Relaxed point defects in SiGe3Nb8Te16 (P-1)

Each is one defect in a periodic cell, named by the atoms that it adds and removes. Nearby atoms may have rearranged, and its site needn't be the most stable one. Unless it was free, the lattice is the bulk crystal's, which may come from another functional.

One interstitial Nb atom (Ge6Nb17Si2Te32, charge +2, atomic moments summing to 2.5 μB), relaxed in r2SCAN+rVV10:
57
Lattice="-5.7107 -10.0568 0.0038 -5.6877 2.4452 -9.7781 3.6811 -7.5858 -9.7774" pbc="T T T"
Te -6.36 -13.129 -18.357
Te -4.193 -7.059 -17.05
Nb -2.681 -4.657 -16.827
Te -0.555 -6.39 -16.056
Nb -2.174 -8.855 -15.803
Te -7.176 -12.852 -15.046
Ge -3.843 -1.352 -14.668
Ge -3.018 -6.36 -14.627
Te -4.347 -9.918 -14.269
Nb -3.639 -3.865 -13.52
Te -8.267 -9.26 -13.437
Te -0.701 -9.24 -13.36
Te -5.323 -6.338 -13.186
Nb -3.147 -8.079 -12.475
Te -1.64 -5.673 -12.27
Te -6.071 -3.254 -12.171
Te -4.244 -13.312 -12.133
Nb -4.573 -0.86 -11.957
Nb -2.763 -10.881 -11.932
Te -0.591 -12.637 -11.309
Te -2.407 -2.604 -11.297
Te -5.168 -9.685 -11.039
Nb -4.063 -5.086 -10.957
Nb -2.199 -15.135 -10.938
Te -9.046 -9.038 -10.246
Te -1.563 -9.01 -10.148
Ge -2.925 -12.635 -9.771
Si -3.861 -7.625 -9.795
Si 3.649 -7.59 -9.803
Ge -4.747 -2.564 -9.773
Te 1.4 -6.185 -9.366
Te -6.189 -6.07 -9.421
Nb -3.696 -10.142 -8.651
Nb -5.436 -0.038 -8.602
Te -2.61 -5.557 -8.547
Te -5.277 -12.68 -8.26
Te -7.1 -2.507 -8.25
Nb -8.005 -7.662 -7.993
Nb -3.093 -14.37 -7.581
Nb -4.973 -4.29 -7.598
Te -1.651 -11.919 -7.378
Te -3.442 -1.896 -7.388
Te -6.122 -9.621 -7.319
Nb -4.696 -7.137 -7.127
Te -2.51 -8.861 -6.444
Te 0.577 -5.933 -6.166
Te -7.068 -5.792 -6.107
Nb -4.096 -11.352 -6.032
Te -3.362 -5.336 -5.338
Ge -4.828 -8.814 -4.885
Ge -5.602 -3.737 -4.831
Te -0.53 -2.347 -4.459
Nb -5.528 -6.33 -3.744
Te -7.163 -8.8 -3.345
Nb -4.992 -10.528 -2.706
Te -3.485 -8.117 -2.556
Te -1.268 -2.082 -1.208

One interstitial Si atom (Ge6Nb16Si3Te32, charge +4), relaxed in r2SCAN+rVV10:
57
Lattice="-5.7107 -10.0568 0.0038 -5.6877 2.4452 -9.7781 3.6811 -7.5858 -9.7774" pbc="T T T"
Te -6.312 -12.862 -18.325
Te -4.234 -7.07 -17.067
Nb -2.801 -4.624 -16.76
Te -0.577 -6.398 -16.124
Nb -2.216 -8.865 -15.813
Te -7.194 -12.859 -15.048
Ge -2.998 -6.375 -14.632
Te -4.377 -9.912 -14.253
Nb -3.657 -3.86 -13.535
Te -8.198 -9.302 -13.444
Te -0.739 -9.248 -13.394
Te -5.316 -6.333 -13.132
Nb -3.148 -8.075 -12.475
Te -1.644 -5.661 -12.295
Te -4.254 -13.307 -12.171
Te -6.075 -3.256 -12.182
Nb -4.572 -0.849 -11.992
Nb -2.767 -10.873 -11.948
Te -0.597 -12.621 -11.316
Te -2.411 -2.583 -11.32
Te -5.146 -9.665 -11.005
Nb -2.25 -15.051 -10.921
Nb -4.052 -5.074 -10.932
Si 2.81 -7.531 -10.521
Te -8.87 -9.093 -10.253
Te -1.55 -9.02 -10.168
Ge -2.978 -12.589 -9.78
Si -3.859 -7.597 -9.778
Ge -4.741 -2.608 -9.777
Te -6.168 -6.174 -9.387
Te 1.158 -6.109 -9.307
Si -10.488 -7.672 -8.993
Nb -3.667 -10.121 -8.625
Te -2.572 -5.53 -8.552
Nb -5.468 -0.148 -8.638
Te -5.31 -12.611 -8.239
Te -7.12 -2.574 -8.238
Nb -3.152 -14.347 -7.566
Nb -4.95 -4.321 -7.607
Te -1.647 -11.94 -7.373
Te -3.463 -1.888 -7.386
Te -6.075 -9.532 -7.263
Nb -4.57 -7.119 -7.081
Te -2.405 -8.863 -6.424
Te -6.977 -5.943 -6.162
Te 0.475 -5.895 -6.115
Nb -4.065 -11.335 -6.022
Te -3.339 -5.283 -5.304
Ge -4.726 -8.819 -4.923
Ge -5.697 -3.803 -4.888
Ge 1.837 -3.792 -4.892
Te -0.529 -2.333 -4.509
Nb -5.501 -6.329 -3.743
Te -7.139 -8.794 -3.429
Nb -4.922 -10.57 -2.794
Te -3.485 -8.126 -2.49
Te -1.404 -2.325 -1.232

One interstitial Si atom (Ge6Nb16Si3Te32, charge -2), loosely relaxed in r2SCAN+rVV10:
57
Lattice="-5.7107 -10.0568 0.0038 -5.6877 2.4452 -9.7781 3.6811 -7.5858 -9.7774" pbc="T T T"
Te -4.744 -10.535 -18.787
Te -6.487 -13.157 -18.352
Te -4.072 -7.238 -17.026
Nb -2.738 -4.699 -16.848
Te -0.469 -6.277 -16.132
Nb -1.967 -8.798 -15.659
Te -7.22 -12.833 -15.125
Ge -2.859 -6.342 -14.635
Te -4.271 -9.841 -14.291
Nb -3.607 -3.845 -13.493
Te -8.322 -9.258 -13.444
Te -0.619 -9.267 -13.231
Te -5.213 -6.299 -13.101
Nb -3.067 -8.045 -12.433
Te -1.563 -5.629 -12.256
Te -4.305 -13.277 -12.22
Te -6.003 -3.265 -12.069
Nb -2.795 -10.856 -11.955
Nb -4.546 -0.827 -11.91
Te -0.716 -12.653 -11.555
Te -2.362 -2.547 -11.312
Nb -2.306 -15.147 -10.961
Te -5.175 -9.606 -11.043
Nb -3.947 -5.041 -10.882
Te -9.018 -8.928 -10.222
Te -1.562 -9.086 -10.092
Ge -3.005 -12.642 -9.811
Si -3.843 -7.583 -9.757
Si 3.659 -7.592 -9.762
Ge -4.696 -2.516 -9.68
Te 1.318 -6.243 -9.388
Te -6.098 -6.048 -9.37
Nb -3.744 -10.14 -8.63
Te -2.449 -5.604 -8.516
Nb -5.291 -0.006 -8.548
Te -5.364 -12.636 -8.282
Si -6.403 -2.361 -7.944
Nb -3.195 -14.393 -7.64
Nb -4.751 -4.294 -7.558
Te -1.782 -11.942 -7.353
Te -6.153 -9.493 -7.311
Te -3.253 -1.849 -7.322
Nb -4.581 -7.124 -7.082
Te -2.496 -8.924 -6.389
Te -6.986 -5.818 -6.256
Te 0.544 -5.99 -6.127
Nb -4.198 -11.341 -6.033
Te -3.319 -5.385 -5.24
Ge -4.886 -8.855 -4.906
Ge -5.615 -3.783 -4.881
Ge 1.785 -3.802 -4.897
Te -0.587 -2.377 -4.411
Nb -5.626 -6.378 -3.853
Te -7.227 -8.844 -3.371
Nb -5.039 -10.548 -2.691
Te -3.568 -8.122 -2.532
Te -1.231 -2.142 -1.111

One interstitial Si atom (Ge6Nb16Si3Te32, charge +3, atomic moments summing to 0.8 μB), loosely relaxed in r2SCAN+rVV10:
57
Lattice="-5.7107 -10.0568 0.0038 -5.6877 2.4452 -9.7781 3.6811 -7.5858 -9.7774" pbc="T T T"
Te -6.322 -12.878 -18.326
Te -4.222 -7.079 -17.056
Nb -2.777 -4.643 -16.753
Te -0.552 -6.431 -16.095
Nb -2.211 -8.875 -15.803
Te -7.197 -12.858 -15.055
Ge -2.982 -6.374 -14.63
Te -4.378 -9.909 -14.25
Nb -3.655 -3.856 -13.529
Te -8.219 -9.29 -13.434
Te -0.733 -9.251 -13.388
Te -5.31 -6.335 -13.138
Nb -3.143 -8.072 -12.472
Te -1.636 -5.659 -12.292
Te -4.262 -13.282 -12.181
Te -6.071 -3.259 -12.176
Nb -4.572 -0.844 -11.974
Nb -2.762 -10.87 -11.949
Te -0.598 -12.616 -11.315
Te -2.407 -2.584 -11.321
Nb -2.263 -15.045 -10.955
Te -5.147 -9.664 -11.004
Nb -4.049 -5.075 -10.934
Si 2.851 -7.518 -10.495
Te -8.873 -9.109 -10.224
Te -1.549 -9.017 -10.163
Ge -2.982 -12.594 -9.779
Si -3.859 -7.598 -9.778
Ge -4.738 -2.603 -9.779
Te -6.169 -6.178 -9.393
Te 1.165 -6.09 -9.344
Si -10.511 -7.687 -8.998
Nb -3.671 -10.12 -8.623
Te -2.571 -5.531 -8.554
Nb -5.454 -0.154 -8.604
Te -5.316 -12.609 -8.24
Te -7.119 -2.579 -8.241
Nb -3.153 -14.351 -7.583
Nb -4.956 -4.325 -7.608
Te -1.652 -11.937 -7.379
Te -3.455 -1.914 -7.377
Te -6.084 -9.533 -7.266
Nb -4.575 -7.122 -7.084
Te -2.412 -8.862 -6.418
Te -6.985 -5.943 -6.168
Te 0.496 -5.907 -6.127
Nb -4.068 -11.339 -6.028
Te -3.338 -5.285 -5.308
Ge -4.744 -8.82 -4.926
Ge -5.699 -3.804 -4.89
Ge 1.836 -3.792 -4.892
Te -0.528 -2.334 -4.502
Nb -5.507 -6.319 -3.754
Te -7.163 -8.762 -3.455
Nb -4.947 -10.55 -2.8
Te -3.497 -8.117 -2.502
Te -1.395 -2.301 -1.232

One interstitial Si atom (Ge6Nb16Si3Te32, charge -1, atomic moments summing to 0.8 μB), loosely relaxed in r2SCAN+rVV10:
57
Lattice="-5.7107 -10.0568 0.0038 -5.6877 2.4452 -9.7781 3.6811 -7.5858 -9.7774" pbc="T T T"
Te -6.531 -13.224 -18.316
Te -4.118 -7.222 -17.046
Nb -2.767 -4.707 -16.839
Te -0.5 -6.297 -16.134
Nb -2.018 -8.804 -15.657
Te -7.211 -12.858 -15.112
Ge -2.886 -6.35 -14.629
Te -4.307 -9.853 -14.269
Nb -3.606 -3.851 -13.497
Te -8.279 -9.255 -13.43
Te -0.643 -9.265 -13.241
Te -5.241 -6.302 -13.111
Nb -3.094 -8.047 -12.434
Te -1.582 -5.639 -12.254
Te -4.295 -13.282 -12.201
Te -5.996 -3.25 -12.122
Nb -2.805 -10.847 -11.939
Nb -4.537 -0.813 -11.927
Te -0.711 -12.6 -11.464
Te -2.378 -2.56 -11.294
Te -5.178 -9.614 -11.01
Nb -2.294 -15.14 -10.947
Nb -3.985 -5.053 -10.894
Te -9.021 -8.934 -10.218
Te -1.561 -9.051 -10.101
Ge -3.013 -12.637 -9.793
Si 3.635 -7.595 -9.784
Si -3.846 -7.587 -9.75
Ge -4.714 -2.501 -9.712
Te 1.311 -6.225 -9.383
Te -6.114 -6.124 -9.377
Te -8.209 -3.304 -9.137
Nb -3.714 -10.13 -8.616
Nb -5.32 0.02 -8.577
Te -2.501 -5.563 -8.515
Te -5.347 -12.622 -8.258
Si -6.454 -2.229 -7.977
Nb -3.187 -14.39 -7.627
Nb -4.844 -4.275 -7.575
Te -1.712 -11.956 -7.399
Te -6.122 -9.512 -7.28
Te -3.305 -1.849 -7.328
Nb -4.585 -7.116 -7.071
Te -2.46 -8.896 -6.389
Te -6.995 -5.862 -6.206
Te 0.535 -5.963 -6.12
Nb -4.125 -11.336 -6.032
Te -3.336 -5.339 -5.256
Ge -4.834 -8.837 -4.896
Ge -5.641 -3.771 -4.874
Ge 1.825 -3.799 -4.893
Te -0.54 -2.345 -4.44
Nb -5.586 -6.352 -3.81
Te -7.193 -8.821 -3.373
Nb -5.006 -10.53 -2.701
Te -3.541 -8.099 -2.511
Te -1.232 -2.124 -1.162

One interstitial Te atom (Ge6Nb16Si2Te33, charge +2), relaxed in r2SCAN+rVV10:
57
Lattice="-5.7107 -10.0568 0.0038 -5.6877 2.4452 -9.7781 3.6811 -7.5858 -9.7774" pbc="T T T"
Te -6.56 -13.001 -18.311
Te -4.291 -7.113 -17.07
Nb -2.808 -4.673 -16.876
Te -0.683 -6.369 -16.091
Nb -2.227 -8.868 -15.819
Te -7.241 -12.889 -15.115
Ge -3.084 -6.384 -14.667
Ge -3.851 -1.367 -14.668
Te -4.35 -9.937 -14.238
Nb -3.669 -3.86 -13.542
Te -8.235 -9.321 -13.369
Te -0.707 -9.201 -13.39
Te -5.317 -6.365 -13.135
Nb -3.142 -8.07 -12.455
Te -1.63 -5.668 -12.335
Te -4.234 -13.293 -12.184
Te -6.091 -3.283 -12.175
Nb -4.613 -0.889 -11.979
Nb -2.751 -10.873 -11.925
Te -0.601 -12.637 -11.282
Te -2.42 -2.607 -11.33
Nb -2.238 -15.129 -10.955
Te -5.146 -9.657 -10.978
Nb -4.016 -5.086 -10.981
Te -9.144 -9.079 -10.276
Te -1.52 -9.023 -10.143
Ge -2.973 -12.628 -9.778
Si -3.787 -7.618 -9.759
Si 3.567 -7.572 -9.789
Ge -4.766 -2.569 -9.785
Te 1.305 -6.16 -9.429
Te -6.089 -6.066 -9.419
Nb -3.643 -10.133 -8.597
Te -2.531 -5.517 -8.565
Nb -5.529 -0.072 -8.634
Te -7.105 -2.567 -8.259
Te -5.332 -12.586 -8.228
Te -8.05 -7.676 -8.065
Nb -3.23 -14.344 -7.628
Nb -4.913 -4.3 -7.591
Te -1.626 -11.986 -7.406
Te -3.462 -1.844 -7.417
Te -5.952 -9.678 -7.12
Nb -4.53 -7.124 -7.071
Te -2.367 -8.875 -6.399
Te 0.505 -5.927 -6.158
Te -6.962 -5.784 -6.103
Nb -3.973 -11.385 -6
Te -3.285 -5.293 -5.304
Ge -4.678 -8.826 -4.847
Ge -5.563 -3.727 -4.818
Te -0.492 -2.306 -4.481
Nb -5.472 -6.327 -3.751
Te -7.122 -8.783 -3.409
Nb -4.981 -10.525 -2.705
Te -3.46 -8.119 -2.462
Te -1.316 -2.085 -1.255

One interstitial Te atom (Ge6Nb16Si2Te33, charge -2), relaxed in r2SCAN+rVV10:
57
Lattice="-5.7107 -10.0568 0.0038 -5.6877 2.4452 -9.7781 3.6811 -7.5858 -9.7774" pbc="T T T"
Te -6.41 -13.037 -18.353
Te -4.126 -7.082 -16.94
Nb -2.651 -4.65 -16.827
Te -0.467 -6.363 -16.11
Nb -2.113 -8.871 -15.756
Te -7.17 -12.825 -15.089
Ge -2.825 -6.336 -14.629
Te -4.376 -9.89 -14.289
Te -8.242 -9.253 -13.467
Nb -3.621 -3.816 -13.511
Te -0.726 -9.285 -13.297
Te -5.29 -6.249 -13.171
Nb -3.207 -8.057 -12.497
Te -1.642 -5.671 -12.252
Te -4.309 -13.348 -12.21
Te -6.018 -3.195 -12.108
Nb -2.847 -10.892 -11.974
Nb -4.471 -0.805 -11.911
Te -0.68 -12.711 -11.505
Te -2.331 -2.577 -11.304
Te -5.275 -9.672 -11.072
Nb -2.244 -15.138 -10.968
Nb -4.042 -5.044 -10.924
Te -8.947 -8.97 -10.164
Te -1.722 -8.927 -10.154
Si -4.028 -7.601 -9.853
Ge -3.033 -12.633 -9.808
Si -11.261 -7.576 -9.755
Ge -4.65 -2.545 -9.735
Te 0.299 -10.879 -9.432
Te 1.409 -6.262 -9.379
Te -6.194 -6.123 -9.404
Nb -3.799 -10.132 -8.66
Te -2.549 -5.639 -8.554
Nb -5.338 -0.041 -8.58
Te -5.365 -12.675 -8.269
Te -6.967 -2.64 -8.141
Nb -3.167 -14.38 -7.619
Nb -4.87 -4.347 -7.585
Te -1.803 -11.962 -7.299
Te -6.178 -9.552 -7.284
Te -3.377 -1.911 -7.312
Nb -4.63 -7.152 -7.102
Te -2.49 -8.908 -6.479
Te 0.582 -5.971 -6.167
Te -7.04 -5.917 -6.229
Nb -4.193 -11.344 -6.034
Te -3.355 -5.356 -5.309
Ge -4.837 -8.859 -4.93
Ge -5.692 -3.824 -4.892
Ge 1.826 -3.78 -4.893
Te -0.532 -2.359 -4.394
Nb -5.617 -6.403 -3.848
Te -7.163 -8.871 -3.356
Nb -4.902 -10.492 -2.698
Te -3.484 -8.076 -2.559
Te -1.093 -1.978 -1.217

One interstitial Te atom (Ge6Nb16Si2Te33, charge +1, atomic moments summing to 0.8 μB), relaxed in r2SCAN+rVV10:
57
Lattice="-5.7107 -10.0568 0.0038 -5.6877 2.4452 -9.7781 3.6811 -7.5858 -9.7774" pbc="T T T"
Te -6.547 -13.006 -18.312
Te -4.286 -7.109 -17.062
Nb -2.797 -4.675 -16.872
Te -0.676 -6.392 -16.082
Nb -2.228 -8.872 -15.81
Te -7.242 -12.889 -15.116
Ge -3.062 -6.391 -14.666
Te -4.351 -9.938 -14.225
Nb -3.677 -3.873 -13.552
Te -8.25 -9.333 -13.38
Te -0.709 -9.199 -13.379
Te -5.318 -6.368 -13.137
Nb -3.141 -8.067 -12.452
Te -1.622 -5.662 -12.337
Te -4.227 -13.291 -12.184
Te -6.102 -3.306 -12.17
Nb -4.642 -0.898 -11.997
Nb -2.742 -10.867 -11.916
Te -0.589 -12.635 -11.265
Te -2.427 -2.601 -11.342
Nb -2.229 -15.133 -10.951
Te -5.147 -9.653 -10.975
Nb -4.011 -5.08 -10.987
Te -9.14 -9.125 -10.301
Te -1.53 -9.01 -10.134
Ge -2.971 -12.629 -9.779
Si -3.806 -7.604 -9.754
Si 3.592 -7.583 -9.793
Ge -4.761 -2.565 -9.786
Te 1.32 -6.17 -9.432
Te -6.086 -6.011 -9.415
Nb -3.652 -10.132 -8.598
Te -2.535 -5.509 -8.564
Nb -5.525 -0.064 -8.627
Te -7.101 -2.559 -8.251
Te -5.333 -12.59 -8.237
Te -8.033 -7.661 -8.078
Nb -3.229 -14.35 -7.634
Nb -4.903 -4.274 -7.583
Te -1.634 -11.987 -7.406
Te -3.458 -1.826 -7.414
Te -5.964 -9.671 -7.122
Nb -4.54 -7.116 -7.062
Te -2.377 -8.878 -6.399
Te 0.502 -5.945 -6.17
Te -6.943 -5.774 -6.095
Nb -3.987 -11.387 -6.005
Te -3.276 -5.286 -5.297
Ge 1.82 -3.825 -4.901
Ge -4.687 -8.825 -4.847
Ge -5.571 -3.735 -4.817
Te -0.512 -2.312 -4.495
Nb -5.459 -6.312 -3.735
Te -7.12 -8.773 -3.41
Nb -4.992 -10.542 -2.716
Te -3.46 -8.134 -2.464
Te -1.323 -2.088 -1.251

One interstitial Te atom (Ge6Nb16Si2Te33, charge -1, atomic moments summing to 0.8 μB), relaxed in r2SCAN+rVV10:
57
Lattice="-5.7107 -10.0568 0.0038 -5.6877 2.4452 -9.7781 3.6811 -7.5858 -9.7774" pbc="T T T"
Te -6.407 -13.045 -18.355
Te -4.129 -7.064 -16.93
Nb -2.649 -4.646 -16.832
Te -0.466 -6.366 -16.126
Nb -2.117 -8.856 -15.75
Te -7.172 -12.829 -15.081
Ge -2.81 -6.331 -14.622
Te -4.36 -9.889 -14.278
Te -8.242 -9.254 -13.462
Nb -3.618 -3.832 -13.514
Te -0.722 -9.299 -13.308
Te -5.276 -6.266 -13.178
Nb -3.18 -8.059 -12.49
Te -4.302 -13.338 -12.196
Te -1.628 -5.664 -12.244
Te -6.021 -3.206 -12.118
Nb -2.827 -10.89 -11.959
Nb -4.488 -0.804 -11.922
Te -0.662 -12.737 -11.507
Te -2.347 -2.576 -11.298
Te -5.249 -9.668 -11.06
Nb -2.243 -15.14 -10.97
Nb -4.042 -5.049 -10.929
Te -8.963 -8.984 -10.161
Te -1.704 -8.909 -10.142
Ge -3.018 -12.636 -9.798
Si -11.27 -7.575 -9.758
Si -4.023 -7.595 -9.831
Ge -4.663 -2.545 -9.744
Te 0.298 -10.912 -9.438
Te 1.408 -6.255 -9.38
Te -6.203 -6.128 -9.425
Nb -3.781 -10.136 -8.651
Te -2.559 -5.624 -8.556
Nb -5.355 -0.048 -8.581
Te -5.354 -12.67 -8.271
Te -6.991 -2.612 -8.128
Nb -3.157 -14.382 -7.618
Nb -4.892 -4.347 -7.602
Te -1.793 -11.964 -7.282
Te -6.174 -9.557 -7.288
Te -3.394 -1.918 -7.316
Nb -4.641 -7.151 -7.105
Te -2.494 -8.899 -6.466
Te 0.582 -5.959 -6.163
Te -7.051 -5.92 -6.233
Nb -4.187 -11.343 -6.03
Te -3.368 -5.356 -5.317
Ge -4.845 -8.857 -4.931
Ge -5.701 -3.827 -4.894
Ge 1.825 -3.782 -4.893
Te -0.536 -2.347 -4.408
Nb -5.621 -6.4 -3.852
Te -7.168 -8.865 -3.357
Nb -4.902 -10.496 -2.705
Te -3.486 -8.082 -2.573
Te -1.102 -1.966 -1.231

Ge in place of one Nb atom (Ge7Nb15Si2Te32, charge +1), loosely relaxed in r2SCAN+rVV10:
56
Lattice="-5.7107 -10.0568 0.0038 -5.6877 2.4452 -9.7781 3.6811 -7.5858 -9.7774" pbc="T T T"
Te -6.286 -13.268 -18.417
Te -4.212 -6.964 -17.06
Nb -2.774 -4.443 -16.855
Te -0.626 -6.3 -16.221
Nb -2.217 -8.808 -15.813
Te -7.154 -12.892 -14.911
Ge -2.931 -6.311 -14.682
Ge -3.85 -1.375 -14.624
Te -4.377 -9.872 -14.279
Nb -3.646 -3.886 -13.518
Te -0.723 -9.224 -13.421
Te -8.285 -9.271 -13.34
Te -5.289 -6.351 -13.129
Nb -3.136 -8.065 -12.47
Te -1.629 -5.683 -12.261
Te -4.245 -13.279 -12.212
Te -6.063 -3.271 -12.126
Nb -2.746 -10.862 -12.01
Nb -4.59 -0.838 -11.912
Te -0.576 -12.604 -11.355
Te -2.432 -2.606 -11.256
Nb -2.206 -15.136 -10.966
Te -5.138 -9.693 -11.01
Nb -4.042 -5.111 -10.925
Te -9.086 -9.039 -10.151
Te -1.559 -9.049 -10.17
Ge -2.914 -12.64 -9.881
Si -2.035 -17.619 -9.798
Si -3.853 -7.627 -9.78
Ge -4.777 -2.566 -9.754
Te 1.346 -6.32 -9.529
Te -6.162 -6.189 -9.392
Nb -3.665 -10.19 -8.611
Nb -5.507 -0.027 -8.633
Te -2.567 -5.554 -8.543
Te -5.276 -12.638 -8.22
Te -7.128 -2.522 -8.241
Ge -3.11 -14.292 -7.695
Nb -4.967 -4.307 -7.604
Te -1.657 -11.967 -7.356
Te -3.484 -1.862 -7.379
Te -6.084 -9.563 -7.278
Nb -4.588 -7.139 -7.09
Te -2.435 -8.895 -6.413
Te -6.992 -5.929 -6.176
Nb -4.079 -11.36 -5.969
Te 0.447 -5.958 -6.03
Te -3.349 -5.287 -5.33
Ge -4.789 -8.849 -4.899
Ge -5.702 -3.774 -4.919
Te -0.521 -2.32 -4.419
Nb -5.505 -6.309 -3.765
Te -7.139 -8.782 -3.401
Nb -4.997 -10.53 -2.681
Te -3.484 -8.117 -2.545
Te -1.299 -2.081 -1.221

Ge in place of one Nb atom (Ge7Nb15Si2Te32, charge -1), loosely relaxed in r2SCAN+rVV10:
56
Lattice="-5.7107 -10.0568 0.0038 -5.6877 2.4452 -9.7781 3.6811 -7.5858 -9.7774" pbc="T T T"
Te -6.231 -13.269 -18.418
Te -4.222 -6.96 -17.047
Nb -2.779 -4.437 -16.85
Te -0.637 -6.297 -16.199
Nb -2.237 -8.802 -15.796
Te -7.17 -12.873 -14.923
Ge -2.025 -11.359 -14.684
Ge -2.949 -6.294 -14.668
Ge -3.844 -1.351 -14.665
Te -4.4 -9.867 -14.261
Nb -3.653 -3.864 -13.505
Te -0.736 -9.204 -13.398
Te -8.274 -9.25 -13.315
Te -5.3 -6.33 -13.109
Nb -3.152 -8.06 -12.454
Te -4.265 -13.28 -12.215
Te -1.646 -5.665 -12.248
Te -6.072 -3.251 -12.118
Nb -2.764 -10.856 -12.007
Nb -4.586 -0.821 -11.918
Te -0.578 -12.592 -11.344
Te -2.429 -2.58 -11.252
Te -5.155 -9.684 -10.988
Nb -2.225 -15.09 -10.946
Nb -4.051 -5.088 -10.905
Te -1.578 -9.051 -10.15
Te -9.089 -9.033 -10.139
Ge -2.944 -12.578 -9.883
Si -2.041 -17.6 -9.787
Si -3.861 -7.622 -9.76
Ge -4.777 -2.554 -9.752
Te 1.292 -6.364 -9.559
Te -6.172 -6.192 -9.379
Nb -3.678 -10.215 -8.585
Nb -5.51 -0.029 -8.615
Te -2.568 -5.543 -8.528
Te -5.269 -12.685 -8.187
Te -7.136 -2.52 -8.23
Ge -3.024 -14.396 -8.049
Nb -4.97 -4.31 -7.6
Te -3.497 -1.854 -7.357
Te -1.683 -12.021 -7.335
Te -6.097 -9.592 -7.255
Nb -4.593 -7.145 -7.083
Te -2.429 -8.922 -6.399
Te -6.995 -5.934 -6.163
Te 0.455 -5.936 -6.029
Nb -4.094 -11.344 -5.927
Te -3.35 -5.288 -5.319
Ge -4.792 -8.846 -4.883
Te -0.552 -2.306 -4.396
Nb -5.504 -6.325 -3.76
Te -7.15 -8.778 -3.376
Nb -5 -10.519 -2.661
Te -3.491 -8.104 -2.517
Te -1.296 -2.079 -1.211

Nb in place of one Ge atom (Ge5Nb17Si2Te32, charge +1), relaxed in r2SCAN+rVV10:
56
Lattice="-5.7107 -10.0568 0.0038 -5.6877 2.4452 -9.7781 3.6811 -7.5858 -9.7774" pbc="T T T"
Te -6.414 -13.108 -18.359
Te -4.269 -7.109 -17.071
Nb -2.657 -4.784 -17.06
Te -0.526 -6.423 -16.185
Nb -2.173 -8.886 -15.966
Te -7.224 -13.046 -15.093
Ge -2.016 -11.344 -14.675
Nb -2.932 -6.383 -14.665
Ge -3.85 -1.394 -14.663
Te -4.35 -9.742 -14.243
Te -8.266 -9.288 -13.406
Te -0.812 -9.092 -13.414
Nb -3.69 -3.858 -13.381
Te -5.341 -6.317 -13.151
Nb -3.211 -7.955 -12.268
Te -1.595 -5.632 -12.266
Te -4.236 -13.259 -12.183
Te -6.129 -3.241 -12.103
Nb -2.762 -10.817 -11.97
Nb -4.59 -0.843 -11.961
Te -0.607 -12.589 -11.32
Te -2.411 -2.553 -11.234
Nb -2.22 -15.098 -10.957
Te -5.165 -9.688 -10.974
Nb -4.061 -5.058 -10.891
Te -9.068 -9.045 -10.187
Te -1.544 -9.032 -10.131
Ge -2.945 -12.62 -9.778
Ge -4.772 -2.577 -9.782
Si -3.878 -7.596 -9.698
Te -6.189 -6.162 -9.372
Te 1.367 -6.152 -9.427
Nb -5.484 -0.095 -8.673
Nb -3.67 -10.142 -8.599
Te -2.552 -5.516 -8.532
Te -7.135 -2.602 -8.333
Te -5.283 -12.65 -8.236
Nb -3.129 -14.422 -7.586
Nb -4.956 -4.309 -7.601
Te -3.414 -1.911 -7.463
Te -1.654 -11.981 -7.374
Te -6.076 -9.549 -7.255
Nb -4.58 -7.116 -7.072
Te -2.431 -8.882 -6.396
Te -6.991 -5.921 -6.153
Te 0.63 -6.086 -6.148
Nb -4.068 -11.355 -6.021
Te -3.334 -5.272 -5.299
Ge -4.784 -8.827 -4.889
Te -0.525 -2.325 -4.484
Nb -5.501 -6.299 -3.759
Te -7.139 -8.772 -3.385
Nb -4.99 -10.537 -2.707
Te -3.494 -8.104 -2.522
Te -1.307 -2.081 -1.252
Si -5.693 -10.058 -0.077

Nb in place of one Ge atom (Ge5Nb17Si2Te32, charge -1), relaxed in r2SCAN+rVV10:
56
Lattice="-5.7107 -10.0568 0.0038 -5.6877 2.4452 -9.7781 3.6811 -7.5858 -9.7774" pbc="T T T"
Te -6.424 -13.103 -18.32
Te -4.247 -7.083 -17.085
Nb -2.728 -4.68 -16.89
Te -0.571 -6.409 -16.208
Nb -2.215 -8.902 -15.849
Te -7.237 -12.836 -15.091
Ge -2.902 -6.553 -14.746
Te -4.375 -9.958 -14.255
Nb -3.916 -1.647 -14.097
Nb -3.547 -4.272 -13.707
Te -8.287 -9.302 -13.403
Te -0.73 -9.294 -13.414
Te -5.351 -6.454 -13.129
Nb -3.141 -8.115 -12.461
Te -5.917 -3.15 -12.396
Te -4.24 -13.302 -12.171
Te -1.565 -5.76 -12.245
Nb -2.758 -10.897 -11.94
Nb -4.688 -0.58 -11.717
Te -2.499 -2.523 -11.583
Te -0.585 -12.615 -11.316
Te -5.158 -9.689 -10.987
Nb -4.031 -5.09 -11.014
Nb -2.216 -15.099 -10.936
Te -1.55 -9.033 -10.153
Te -9.061 -8.853 -10.066
Si -3.857 -7.604 -9.796
Ge -4.768 -2.563 -9.841
Si -2.038 -17.588 -9.75
Ge -2.941 -12.624 -9.746
Te -6.153 -6.158 -9.439
Te 1.368 -6.141 -9.395
Nb -3.668 -10.124 -8.609
Te -2.559 -5.517 -8.606
Nb -5.505 -0.048 -8.64
Te -7.123 -2.587 -8.303
Te -5.291 -12.603 -8.214
Nb -4.95 -4.305 -7.654
Nb -3.129 -14.383 -7.595
Te -3.463 -1.897 -7.439
Te -1.667 -11.935 -7.346
Te -6.078 -9.517 -7.267
Nb -4.571 -7.106 -7.112
Te -2.425 -8.84 -6.415
Te -6.98 -5.944 -6.19
Te 0.562 -5.851 -6.17
Nb -4.078 -11.295 -5.982
Te -3.336 -5.271 -5.344
Ge -4.769 -8.814 -4.897
Ge -5.697 -3.823 -4.914
Te -0.468 -2.336 -4.469
Nb -5.493 -6.331 -3.765
Te -7.153 -8.77 -3.376
Nb -4.996 -10.437 -2.651
Te -3.453 -8.071 -2.495
Te -1.409 -1.904 -1.18
